Relaxed structures: Cmcm TaB(001) on Fm-3m Au(111)

6 cells of TaB(001) on 12 of Au(111), with [010] along [01-1]; the film is strained by +2.6% and +0.7% in the plane and −0.8% along its normal. The learned potential PET-MAD placed the film on the substrate, for up to three pairs of terminations. DFT then relaxed up to 6 Å on each side of the interface, with the rest of the substrate held and the rest of the film rigid, and the same atoms of each slab alone.

The interface (60 Au, 48 B and 48 Ta atoms), relaxed in r2SCAN+rVV10:
156
Lattice="-4.361 -7.5535 0 8.722 -5.0357 0 0 0 35.84" pbc="T T F"
Au 4.363 -10.913 6.56
Au 0.001 -8.396 6.56
Au 2.909 -8.396 6.56
Au 5.816 -8.396 6.56
Au -1.452 -5.878 6.56
Au 1.455 -5.878 6.56
Au 4.363 -5.878 6.56
Au 7.27 -5.878 6.56
Au 0.001 -3.36 6.56
Au 2.909 -3.36 6.56
Au 5.816 -3.36 6.56
Au 1.455 -0.842 6.56
Au 2.907 -10.075 8.988
Au -1.453 -7.558 8.988
Au 1.454 -7.558 8.988
Au 4.361 -7.558 8.988
Au -2.907 -5.04 8.988
Au 0 -5.04 8.988
Au 2.907 -5.04 8.988
Au 5.815 -5.04 8.988
Au -1.454 -2.522 8.988
Au 1.454 -2.522 8.988
Au 4.361 -2.522 8.988
Au 0 -0.004 8.988
Au 1.454 -9.232 11.359
Au 4.361 -9.232 11.359
Au -2.907 -6.714 11.359
Au 0 -6.714 11.359
Au 2.907 -6.714 11.359
Au 5.815 -6.714 11.359
Au -1.454 -4.196 11.359
Au 1.454 -4.196 11.359
Au 4.361 -4.196 11.359
Au 7.268 -4.196 11.359
Au 0 -1.679 11.359
Au 2.907 -1.679 11.359
Au -1.457 -5.906 13.635
Au 4.355 -10.888 13.747
Au -0.04 -8.333 13.671
Au 4.307 -5.939 13.672
Au 7.172 -5.913 13.733
Au 2.9 -3.397 13.728
Au 5.873 -3.414 13.703
Au 0.009 -3.226 13.677
Au 5.875 -8.456 13.798
Au 2.845 -8.447 13.797
Au 1.502 -5.871 13.756
Au -2.888 -8.359 13.883
Au -0.058 -4.884 15.847
Au 0.137 -9.994 15.864
Au 4.405 -7.702 16.051
Au 1.33 -7.479 16.142
Au -2.712 -5.56 16.118
Au 5.199 -5.064 16.117
Au 8.442 -5.044 16.05
Au 1.527 -2.56 16.149
Au 2.99 -10.038 16.388
Au 7.187 -7.474 16.381
Au -1.36 -7.875 16.998
Au 2.515 -5.08 17.005
Ta 5.744 -9.076 18.372
Ta 2.951 -7.515 18.419
B -2.366 -6.353 18.436
Ta 0.028 -5.739 18.404
B 4.317 -5.174 18.438
Ta 6.629 -4.535 18.38
Ta 3.647 -2.788 18.408
Ta 0.649 -1.153 18.409
B 3.469 -9.84 18.548
B 0.642 -8.095 18.46
B 7.097 -6.9 18.538
B 1.303 -3.443 18.456
Ta 4.567 -11.317 19.946
Ta 1.634 -9.624 19.936
Ta -1.261 -7.925 19.919
B 1.126 -7.182 19.94
Ta 5.273 -6.688 19.943
B -1.792 -5.49 19.908
Ta 2.399 -5.002 19.919
B 4.774 -4.242 19.908
Ta -0.522 -3.345 19.933
B 1.847 -2.564 19.937
B 4.007 -8.906 19.99
B 7.64 -5.968 19.984
B 3.482 -9.81 21.531
Ta 5.827 -9.109 21.505
B 0.572 -8.116 21.51
Ta 2.918 -7.421 21.508
B 7.118 -6.875 21.528
B -2.321 -6.447 21.511
Ta 0.021 -5.742 21.501
B 4.209 -5.182 21.511
Ta 6.554 -4.494 21.505
B 1.316 -3.512 21.508
Ta 3.648 -2.802 21.502
Ta 0.747 -1.133 21.506
Ta 4.567 -11.293 23.076
Ta 1.655 -9.612 23.076
B 4.002 -8.91 23.082
Ta -1.25 -7.933 23.075
B 1.097 -7.227 23.075
Ta 5.291 -6.675 23.076
B 7.638 -5.974 23.081
B -1.808 -5.551 23.071
Ta 2.385 -4.996 23.075
B 4.73 -4.289 23.071
Ta -0.521 -3.319 23.076
B 1.826 -2.612 23.075
B 3.491 -9.79 24.631
Ta 5.838 -9.094 24.632
B 0.583 -8.111 24.631
Ta 2.931 -7.415 24.632
B 7.125 -6.852 24.631
B -2.324 -6.433 24.631
Ta 0.023 -5.737 24.632
B 4.217 -5.174 24.631
Ta 6.565 -4.478 24.632
B 1.31 -3.495 24.631
Ta 3.657 -2.799 24.632
Ta 0.75 -1.121 24.632
Ta 4.569 -11.284 26.195
Ta 1.662 -9.605 26.195
B 4.008 -8.903 26.186
Ta -1.246 -7.927 26.195
B 1.101 -7.224 26.186
Ta 5.296 -6.668 26.195
B 7.642 -5.965 26.186
B -1.807 -5.546 26.186
Ta 2.389 -4.989 26.195
B 4.735 -4.287 26.186
Ta -0.519 -3.311 26.195
B 1.828 -2.608 26.186
B 3.471 -9.829 27.728
B 0.564 -8.15 27.728
B 7.106 -6.891 27.728
B -2.343 -6.472 27.728
B 4.198 -5.213 27.728
B 1.291 -3.534 27.728
Ta 5.838 -9.092 27.814
Ta 2.931 -7.413 27.814
Ta 0.023 -5.735 27.814
Ta 6.565 -4.476 27.814
Ta 3.658 -2.797 27.814
Ta 0.75 -1.119 27.814
B 3.955 -8.992 29.232
B 1.047 -7.314 29.232
B 7.589 -6.055 29.232
B -1.86 -5.635 29.232
B 4.682 -4.376 29.232
B 1.774 -2.698 29.232
Ta 4.601 -11.231 29.274
Ta 1.694 -9.552 29.274
Ta -1.214 -7.874 29.274
Ta 5.328 -6.615 29.274
Ta 2.421 -4.936 29.274
Ta -0.487 -3.258 29.274

The strained slab of Cmcm TaB(001) alone (48 B and 48 Ta atoms), relaxed in r2SCAN+rVV10:
96
Lattice="-4.361 -7.5535 0 8.722 -5.0357 0 0 0 24" pbc="T T F"
B 3.529 -9.735 6.634
Ta 5.794 -9.169 6.624
B 0.622 -8.056 6.634
Ta 2.886 -7.491 6.624
B 7.163 -6.798 6.634
B -2.286 -6.378 6.634
Ta -0.021 -5.812 6.624
B 4.256 -5.119 6.634
Ta 6.521 -4.553 6.624
B 1.348 -3.44 6.634
Ta 3.613 -2.875 6.624
Ta 0.706 -1.196 6.624
Ta 4.552 -11.319 8.045
Ta 1.645 -9.641 8.045
Ta -1.262 -7.962 8.045
Ta 5.279 -6.703 8.045
Ta 2.372 -5.025 8.045
Ta -0.535 -3.346 8.045
B 4.013 -8.897 8.136
B 1.105 -7.219 8.136
B 7.647 -5.96 8.136
B -1.802 -5.54 8.136
B 4.74 -4.281 8.136
B 1.832 -2.603 8.136
B 3.48 -9.82 9.669
Ta 5.821 -9.123 9.656
B 0.572 -8.142 9.669
Ta 2.914 -7.444 9.656
B 7.114 -6.883 9.669
B -2.335 -6.463 9.669
Ta 0.006 -5.765 9.656
B 4.206 -5.204 9.669
Ta 6.548 -4.506 9.656
B 1.299 -3.526 9.669
Ta 3.641 -2.828 9.656
Ta 0.733 -1.149 9.656
Ta 4.562 -11.302 11.222
Ta 1.654 -9.623 11.222
B 3.998 -8.924 11.232
Ta -1.253 -7.945 11.222
B 1.09 -7.246 11.232
Ta 5.288 -6.686 11.222
B 7.632 -5.987 11.232
B -1.817 -5.567 11.232
Ta 2.381 -5.007 11.222
B 4.725 -4.308 11.232
Ta -0.526 -3.329 11.222
B 1.817 -2.63 11.232
B 3.485 -9.804 12.78
Ta 5.833 -9.108 12.78
B 0.578 -8.125 12.78
Ta 2.925 -7.429 12.78
B 7.12 -6.866 12.78
B -2.329 -6.447 12.78
Ta 0.018 -5.751 12.78
B 4.212 -5.188 12.78
Ta 6.56 -4.492 12.78
B 1.305 -3.509 12.78
Ta 3.652 -2.813 12.78
Ta 0.745 -1.135 12.78
Ta 4.564 -11.298 14.344
Ta 1.657 -9.619 14.344
B 4.003 -8.917 14.334
Ta -1.251 -7.941 14.344
B 1.095 -7.238 14.334
Ta 5.291 -6.682 14.344
B 7.637 -5.979 14.334
B -1.812 -5.56 14.334
Ta 2.383 -5.003 14.344
B 4.73 -4.301 14.334
Ta -0.524 -3.325 14.344
B 1.822 -2.622 14.334
B 3.466 -9.843 15.877
B 0.559 -8.164 15.877
B 7.1 -6.905 15.877
B -2.349 -6.486 15.877
B 4.193 -5.227 15.877
B 1.285 -3.548 15.877
Ta 5.833 -9.105 15.962
Ta 2.925 -7.427 15.962
Ta 0.018 -5.748 15.962
Ta 6.56 -4.49 15.962
Ta 3.652 -2.811 15.962
Ta 0.745 -1.132 15.962
Ta 4.596 -11.245 17.422
Ta 1.688 -9.566 17.422
B 3.95 -9.006 17.38
Ta -1.219 -7.888 17.422
B 1.042 -7.328 17.38
Ta 5.322 -6.629 17.422
B 7.584 -6.069 17.38
B -1.865 -5.649 17.38
Ta 2.415 -4.95 17.422
B 4.676 -4.39 17.38
Ta -0.492 -3.272 17.422
B 1.769 -2.712 17.38
